Relaxed point defects in Hf3PdAl2 (Fd-3m)

Each is one defect in a periodic cell, named by the atoms that it adds and removes. Nearby atoms may have rearranged, and its site needn't be the most stable one. Unless it was free, the lattice is the bulk crystal's, which may come from another functional.

One interstitial N atom (Al16Hf24NPd8, net moment 5.5 μB), relaxed in r2SCAN with the lattice free:
49
Lattice="-6.0632 0.0515 6.0632 6.0047 0 6.0047 -0.0516 12.0708 0.0515" pbc="T T T"
Al 0.462 8.561 0.542
Hf -0.852 1.527 1.506
Hf 1.438 11.271 1.537
Hf -1.526 4.536 2.18
Al 0.474 6.551 2.502
Al 2.433 8.561 2.513
Pd -0.054 9.067 3.029
Al -2.541 9.573 3.545
Al -0.582 11.583 3.557
Hf 1.47 1.527 3.827
Hf -1.54 2.193 4.516
Hf 0.795 4.536 4.501
Hf -3.871 4.555 4.532
Hf -1.546 6.863 4.522
Hf 2.133 10.574 4.525
Hf -4.562 1.56 5.224
Hf 1.442 7.56 5.216
Al 3.473 5.55 5.507
Al -0.57 9.573 5.517
Al -2.6 11.598 5.575
Pd 2.974 3.031 6.006
Pd -3.086 9.093 6.061
Pd -0.087 12.069 6.089
Al 2.476 0.513 6.504
Al 0.463 2.529 6.524
Al -3.571 6.587 6.547
Hf -1.557 4.555 6.846
Hf 4.455 10.574 6.847
Hf -2.249 1.56 7.538
Hf 1.454 5.234 7.526
Hf 3.764 7.56 7.538
Hf -4.579 3.922 7.554
Hf -0.889 7.604 7.569
Hf 1.408 9.892 7.572
Hf -1.577 10.582 8.257
Al 0.447 0.569 8.533
Al 2.456 2.529 8.517
Pd -0.057 3.057 9.037
Pd -3.058 6.116 9.06
N -0.083 9.093 9.063
Pd 2.891 12.069 9.067
Al -0.562 5.545 9.542
Al -2.571 3.586 9.557
Hf 1.411 7.604 9.869
Hf -1.569 0.881 10.549
Hf -1.574 8.293 10.554
Hf 0.723 10.582 10.557
Al -0.577 3.586 11.551
Pd -0.08 6.116 12.038
